Relaxed structures: P-3m1 Sc2C(0001) on Pnma TiSi(110)

11 cells of Sc2C(0001) on 3 of TiSi(110), with [5-4-10] along [1-11]; the film is strained by +3.9% and +1.9% in the plane and −0.4% along its normal. The learned potential PET-MAD placed the film on the substrate, for up to three pairs of terminations. DFT then relaxed up to 6 Å on each side of the interface, with the rest of the substrate held and the rest of the film rigid, and the same atoms of each slab alone.

The interface (33 C, 66 Sc, 48 Si and 48 Ti atoms), relaxed in r2SCAN+rVV10:
195
Lattice="4.9881 7.4433 0 -9.9762 7.4433 0 0 0 40.32" pbc="T T F"
Ti -3.042 5.649 6.695
Ti 1.946 5.649 6.695
Ti -3.042 13.092 6.695
Si -5.536 4.837 6.766
Si -0.548 4.837 6.766
Si -5.536 12.28 6.766
Si -8.194 8.117 6.99
Si -3.206 8.117 6.99
Si 1.782 8.117 6.99
Ti -5.611 7.326 7.644
Ti -0.623 7.326 7.644
Ti 4.365 7.326 7.644
Ti 0.637 2.788 8.071
Ti -4.351 10.232 8.071
Ti 0.637 10.232 8.071
Si -1.806 2.088 8.241
Si -6.794 9.532 8.241
Si -1.806 9.532 8.241
Si -4.306 5.229 8.754
Si 0.682 5.229 8.754
Si -4.306 12.672 8.754
Ti -1.872 4.489 9.128
Ti -6.86 11.932 9.128
Ti -1.872 11.932 9.128
Ti -8.126 7.371 9.573
Ti -3.138 7.371 9.573
Ti 1.85 7.371 9.573
Si -5.734 6.614 10.036
Si -0.746 6.614 10.036
Si 4.242 6.614 10.036
Si -8.173 9.805 10.27
Si -3.185 9.805 10.27
Si 1.804 9.805 10.27
Ti -0.634 1.622 10.674
Ti -5.622 9.065 10.674
Ti -0.634 9.065 10.674
Ti -4.353 4.475 11.181
Ti 0.636 4.475 11.181
Ti -4.353 11.918 11.181
Si -1.774 3.738 11.577
Si -6.762 11.181 11.577
Si -1.774 11.181 11.577
Si -9.254 6.939 11.847
Si -4.266 6.939 11.847
Si 0.722 6.939 11.847
Ti -6.843 6.191 12.264
Ti -1.855 6.191 12.264
Ti 3.133 6.191 12.264
Ti -8.121 9.07 12.735
Ti -3.133 9.07 12.735
Ti 1.855 9.07 12.735
Si -0.72 8.319 13.136
Si -0.714 0.862 13.163
Si -5.706 8.311 13.162
Si -3.216 4.104 13.422
Si 1.771 4.097 13.436
Si -3.214 11.547 13.446
Ti -0.642 3.343 13.828
Ti -5.627 10.792 13.838
Ti -0.639 10.809 13.814
Ti -4.361 6.212 14.348
Ti 0.63 6.219 14.344
Ti -4.365 13.653 14.366
Si -1.815 5.485 14.722
Si -6.805 5.492 14.761
Si 3.179 5.467 14.751
Si 0.734 1.22 15.015
Si -4.242 8.68 14.998
Si 0.735 8.694 14.959
Ti -1.836 7.934 15.438
Ti -6.831 7.929 15.495
Ti 3.128 7.906 15.482
Ti 1.882 3.345 15.871
Ti -3.092 3.364 15.852
Ti -3.103 10.825 15.916
Si -0.647 10.113 16.22
Si -0.68 2.619 16.261
Si -5.641 10.065 16.279
Si 1.771 5.734 16.761
Si -3.197 5.752 16.765
Si -3.179 13.267 16.827
Ti -0.659 5.077 16.892
Ti -5.611 12.51 16.948
Ti -5.644 5.12 16.961
Ti -4.266 8.001 17.433
Ti 0.68 8.05 17.378
Ti -9.334 8.056 17.502
Si -1.658 7.131 17.939
Si 3.234 7.055 18.034
Si -6.651 7.244 18.101
Si -4.292 3.237 18.196
Si 0.529 3.238 18.242
Ti -1.878 9.604 18.23
Ti -2.021 2.081 18.252
Ti -6.979 9.779 18.304
Si -4.378 10.529 18.313
Sc 0.944 5.811 20.304
Sc -1.765 3.936 20.419
Sc -5.007 5.146 20.355
Sc -8.146 6.526 20.437
Sc -5.35 8.513 20.445
Sc 0.441 9.23 20.448
Sc -5.88 11.95 20.38
Sc -2.258 7.305 20.528
Sc 1.265 2.387 20.603
Sc 3.695 7.828 20.551
Sc -2.772 10.596 20.61
C -2.51 2.035 21.511
C -6.639 10.101 21.474
C -3.03 5.426 21.564
C 2.852 6.032 21.6
C -6.196 6.718 21.622
C -0.249 7.394 21.637
C 0.14 4.073 21.673
C -9.357 8.03 21.731
C -0.732 10.843 21.683
C -3.936 12.18 21.651
C -3.481 8.782 21.79
Sc -3.755 3.626 22.801
Sc 2.112 4.28 22.817
Sc -1.034 5.65 22.837
Sc 1.663 7.627 22.811
Sc -0.65 2.275 22.891
Sc -4.24 6.936 22.864
Sc -7.358 8.284 22.856
Sc -1.467 9.025 22.899
Sc -4.73 10.363 22.876
Sc -1.94 12.409 22.871
Sc -5.138 13.694 22.894
Sc -2.556 2.05 25.824
Sc 0.165 4.08 25.824
Sc -3.01 5.433 25.824
Sc 2.885 6.11 25.824
Sc -6.184 6.786 25.824
Sc -0.289 7.463 25.824
Sc -9.358 8.14 25.824
Sc -3.463 8.816 25.824
Sc -6.637 10.17 25.824
Sc -0.742 10.846 25.824
Sc -3.916 12.2 25.824
C -0.59 2.275 27.035
C -3.764 3.628 27.035
C 2.131 4.305 27.035
C -1.044 5.658 27.035
C -4.218 7.011 27.035
C 1.677 7.688 27.035
C -7.392 8.365 27.035
C -1.497 9.042 27.035
C -4.671 10.395 27.035
C -1.951 12.425 27.035
C -5.125 13.778 27.035
Sc 1.373 2.502 28.249
Sc -1.801 3.855 28.249
Sc -4.975 5.208 28.249
Sc 0.92 5.885 28.249
Sc -8.149 6.562 28.249
Sc -2.254 7.238 28.249
Sc 3.641 7.915 28.249
Sc -5.428 8.592 28.249
Sc 0.466 9.268 28.249
Sc -2.708 10.622 28.249
Sc -5.882 11.975 28.249
Sc -2.546 2.024 31.234
Sc 0.175 4.054 31.234
Sc -2.999 5.408 31.234
Sc 2.896 6.084 31.234
Sc -6.173 6.761 31.234
Sc -0.278 7.438 31.234
Sc -9.348 8.114 31.234
Sc -3.453 8.791 31.234
Sc -6.627 10.144 31.234
Sc -0.732 10.821 31.234
Sc -3.906 12.174 31.234
C -0.582 2.252 32.489
C -3.757 3.606 32.489
C 2.138 4.282 32.489
C -1.036 5.636 32.489
C -4.21 6.989 32.489
C 1.685 7.666 32.489
C -7.384 8.342 32.489
C -1.489 9.019 32.489
C -4.663 10.372 32.489
C -1.943 12.402 32.489
C -5.117 13.755 32.489
Sc 1.382 2.475 33.602
Sc -1.792 3.828 33.602
Sc -4.966 5.181 33.602
Sc 0.929 5.858 33.602
Sc -8.14 6.535 33.602
Sc -2.245 7.211 33.602
Sc 3.65 7.888 33.602
Sc -5.42 8.565 33.602
Sc 0.475 9.241 33.602
Sc -2.699 10.595 33.602
Sc -5.873 11.948 33.602

The strained slab of P-3m1 Sc2C(0001) alone (33 C and 66 Sc atoms), relaxed in r2SCAN+rVV10:
99
Lattice="4.9881 7.4433 0 -9.9762 7.4433 0 0 0 26.88" pbc="T T F"
Sc 1.29 2.487 6.784
Sc -1.884 3.84 6.784
Sc -5.058 5.194 6.784
Sc 0.837 5.87 6.784
Sc -8.232 6.547 6.784
Sc -2.337 7.224 6.784
Sc 3.558 7.9 6.784
Sc -5.511 8.577 6.784
Sc 0.384 9.254 6.784
Sc -2.791 10.607 6.784
Sc -5.965 11.96 6.784
C -2.64 2.031 7.815
C 0.081 4.061 7.815
C -3.093 5.414 7.815
C 2.801 6.091 7.815
C -6.268 6.767 7.815
C -0.373 7.444 7.815
C -9.442 8.121 7.815
C -3.547 8.797 7.815
C -6.721 10.151 7.815
C -0.826 10.827 7.815
C -4 12.181 7.815
Sc -0.678 2.264 9.139
Sc -3.852 3.617 9.139
Sc 2.043 4.294 9.139
Sc -1.131 5.647 9.139
Sc -4.306 7.001 9.139
Sc 1.59 7.678 9.139
Sc -7.48 8.354 9.139
Sc -1.585 9.031 9.139
Sc -4.759 10.384 9.139
Sc -2.038 12.414 9.139
Sc -5.212 13.768 9.139
Sc 0.871 3.037 12.24
Sc -2.304 4.39 12.24
Sc -5.478 5.743 12.24
Sc 0.417 6.42 12.24
Sc -8.652 7.097 12.24
Sc -2.757 7.773 12.24
Sc 3.138 8.45 12.24
Sc -5.931 9.127 12.24
Sc -0.037 9.803 12.24
Sc -3.211 11.157 12.24
Sc -6.385 12.51 12.24
C 0.116 1.232 13.45
C -3.058 2.585 13.45
C -0.338 4.615 13.45
C -3.512 5.969 13.45
C 2.383 6.645 13.45
C -6.686 7.322 13.45
C -0.791 7.999 13.45
C -3.965 9.352 13.45
C -7.14 10.705 13.45
C -1.245 11.382 13.45
C -4.419 12.735 13.45
Sc -1.095 2.812 14.665
Sc -4.269 4.165 14.665
Sc 1.626 4.842 14.665
Sc -1.548 6.196 14.665
Sc 4.346 6.872 14.665
Sc -4.723 7.549 14.665
Sc 1.172 8.226 14.665
Sc -7.897 8.902 14.665
Sc -2.002 9.579 14.665
Sc -5.176 10.932 14.665
Sc -2.455 12.962 14.665
Sc 0.881 3.012 17.65
Sc -2.293 4.365 17.65
Sc -5.468 5.718 17.65
Sc 0.427 6.395 17.65
Sc -8.642 7.071 17.65
Sc -2.747 7.748 17.65
Sc 3.148 8.425 17.65
Sc -5.921 9.101 17.65
Sc -0.026 9.778 17.65
Sc -3.2 11.132 17.65
Sc -6.375 12.485 17.65
C 0.123 1.209 18.905
C -3.051 2.563 18.905
C -0.33 4.593 18.905
C -3.504 5.946 18.905
C 2.391 6.623 18.905
C -6.678 7.299 18.905
C -0.783 7.976 18.905
C -3.958 9.329 18.905
C -7.132 10.683 18.905
C -1.237 11.359 18.905
C -4.411 12.713 18.905
Sc -1.086 2.785 20.018
Sc -4.261 4.138 20.018
Sc 1.635 4.815 20.018
Sc -1.54 6.168 20.018
Sc 4.355 6.845 20.018
Sc -4.714 7.522 20.018
Sc 1.181 8.198 20.018
Sc -7.888 8.875 20.018
Sc -1.993 9.552 20.018
Sc -5.167 10.905 20.018
Sc -2.447 12.935 20.018

The interface (33 C, 66 Sc, 48 Si and 48 Ti atoms), relaxed in r2SCAN+rVV10:
195
Lattice="4.9881 7.4433 0 -9.9762 7.4433 0 0 0 40.96" pbc="T T F"
Si -8.141 8.054 6.762
Si -3.152 8.054 6.762
Si 1.836 8.054 6.762
Ti -5.627 7.457 7.38
Ti -0.639 7.457 7.38
Ti 4.349 7.457 7.38
Ti 0.602 2.746 7.88
Ti -4.386 10.189 7.88
Ti 0.602 10.189 7.88
Si -1.855 2.145 7.963
Si -6.843 9.588 7.963
Si -1.855 9.588 7.963
Si -4.355 5.261 8.233
Si 0.633 5.261 8.233
Si -4.355 12.705 8.233
Ti -1.896 4.509 8.892
Ti -6.884 11.953 8.892
Ti -1.896 11.953 8.892
Ti -8.123 7.362 9.291
Ti -3.135 7.362 9.291
Ti 1.853 7.362 9.291
Si -5.708 6.593 9.71
Si -0.72 6.593 9.71
Si 4.268 6.593 9.71
Si -3.172 2.371 10.014
Si -8.161 9.814 10.014
Si -3.172 9.814 10.014
Ti -0.628 1.622 10.388
Ti -5.616 9.065 10.388
Ti -0.628 9.065 10.388
Ti -4.343 4.509 10.83
Ti 0.645 4.509 10.83
Ti -4.343 11.952 10.83
Si -1.756 3.751 11.296
Si -6.744 11.195 11.296
Si -1.756 11.195 11.296
Si -9.251 6.955 11.562
Si -4.263 6.955 11.562
Si 0.725 6.955 11.562
Ti -6.847 6.202 11.983
Ti -1.859 6.202 11.983
Ti 3.129 6.202 11.983
Ti -8.121 9.07 12.434
Ti -3.133 9.07 12.434
Ti 1.855 9.07 12.434
Si -0.722 0.879 12.852
Si -5.71 8.322 12.852
Si -0.722 8.322 12.852
Si -3.216 4.101 13.131
Si 1.772 4.101 13.131
Si -3.216 11.544 13.131
Ti -0.639 3.353 13.548
Ti -5.627 10.796 13.548
Ti -0.639 10.796 13.548
Ti -4.35 6.228 14.014
Ti 0.641 6.233 13.993
Ti -4.342 13.685 14.003
Si -6.762 5.477 14.425
Si -1.78 5.491 14.401
Si 3.235 5.493 14.417
Si 0.744 1.259 14.727
Si -4.246 8.687 14.72
Si 0.744 8.702 14.716
Ti -6.818 7.932 15.19
Ti -1.821 7.94 15.187
Ti 3.171 7.972 15.189
Ti -3.096 3.396 15.631
Ti 1.883 3.403 15.631
Ti -3.119 10.83 15.643
Si -0.653 2.648 16.013
Si -5.653 10.065 16.003
Si -0.682 10.076 15.991
Si 1.83 5.951 16.221
Si -3.155 5.89 16.272
Si -3.195 13.355 16.251
Ti -0.566 5.142 16.546
Ti -5.589 5.112 16.628
Ti -5.619 12.58 16.672
Ti -4.371 7.886 17.169
Ti -9.354 7.963 17.205
Ti 0.622 7.951 17.172
Si -6.802 7.086 17.931
Si -1.794 7.151 17.906
Si 3.152 7.267 17.964
Si 0.638 10.342 18.005
Ti -1.905 2.414 18.129
Si 0.651 2.875 18.146
Ti -6.924 9.606 18.09
Ti -1.859 9.732 18.143
Si -4.286 10.18 18.076
Ti 1.933 5.014 18.431
Ti -3.257 12.431 18.498
Ti -3.117 4.988 18.569
Si -0.539 4.86 18.982
Si -5.766 11.646 19.021
Si -5.755 4.528 19.075
Sc 1.045 6.864 20.922
Sc -7.951 7.526 20.884
Sc -2.121 8.167 20.939
Sc -5.224 9.682 20.94
Sc 0.597 10.336 20.936
Sc -1.166 1.55 20.982
Sc 1.538 3.552 20.955
Sc -4.876 6.21 21.016
Sc -2.571 11.595 21.1
Sc -5.711 13.078 21.096
Sc -1.704 4.82 21.253
C -9.934 7.431 22.133
C -4.062 8.035 22.117
C 1.841 8.702 22.089
C -7.218 9.385 22.084
C 2.27 5.365 22.207
C -0.885 6.694 22.202
C -1.359 10.011 22.194
C -0.425 3.266 22.271
C -3.668 4.637 22.31
C -6.793 6.033 22.254
C -4.535 11.412 22.323
Sc 0.825 1.706 23.366
Sc -5.611 4.406 23.439
Sc 0.352 5.107 23.438
Sc -2.907 6.487 23.437
Sc 3.019 7.181 23.378
Sc -6.035 7.846 23.36
Sc -0.133 8.477 23.355
Sc -3.311 9.795 23.415
Sc -6.495 11.182 23.401
Sc -3.748 13.251 23.43
Sc -2.442 3.005 23.454
Sc -0.44 3.261 26.411
Sc -3.615 4.615 26.411
Sc 2.28 5.292 26.411
Sc -6.789 5.968 26.411
Sc -0.894 6.645 26.411
Sc -4.068 7.998 26.411
Sc 1.827 8.675 26.411
Sc -7.242 9.351 26.411
Sc -1.347 10.028 26.411
Sc -4.522 11.381 26.411
Sc -4.975 14.765 26.411
C 0.768 1.683 27.622
C -2.406 3.036 27.622
C -5.581 4.39 27.622
C 0.314 5.066 27.622
C -2.86 6.42 27.622
C 3.035 7.096 27.622
C -6.034 7.773 27.622
C -0.139 8.45 27.622
C -3.313 9.803 27.622
C -6.488 11.156 27.622
C -3.767 13.186 27.622
Sc -1.196 1.456 28.836
Sc 1.525 3.486 28.836
Sc -1.649 4.839 28.836
Sc -4.823 6.193 28.836
Sc 1.072 6.869 28.836
Sc -7.998 7.546 28.836
Sc -2.103 8.223 28.836
Sc -5.277 9.576 28.836
Sc 0.618 10.253 28.836
Sc -2.556 11.606 28.836
Sc -5.73 12.959 28.836
Sc -0.451 3.287 31.822
Sc -3.625 4.64 31.822
Sc 2.27 5.317 31.822
Sc -6.799 5.993 31.822
Sc -0.904 6.67 31.822
Sc -4.079 8.023 31.822
Sc 1.816 8.7 31.822
Sc -7.253 9.377 31.822
Sc -1.358 10.053 31.822
Sc -4.532 11.407 31.822
Sc -4.985 14.79 31.822
C 0.76 1.706 33.077
C -2.414 3.059 33.077
C -5.588 4.412 33.077
C 0.307 5.089 33.077
C -2.868 6.442 33.077
C 3.027 7.119 33.077
C -6.042 7.795 33.077
C -0.147 8.472 33.077
C -3.321 9.825 33.077
C -6.495 11.179 33.077
C -3.775 13.209 33.077
Sc -1.204 1.483 34.19
Sc 1.516 3.513 34.19
Sc -1.658 4.866 34.19
Sc -4.832 6.22 34.19
Sc 1.063 6.896 34.19
Sc -8.006 7.573 34.19
Sc -2.111 8.25 34.19
Sc -5.286 9.603 34.19
Sc 0.609 10.28 34.19
Sc -2.565 11.633 34.19
Sc -5.739 12.986 34.19
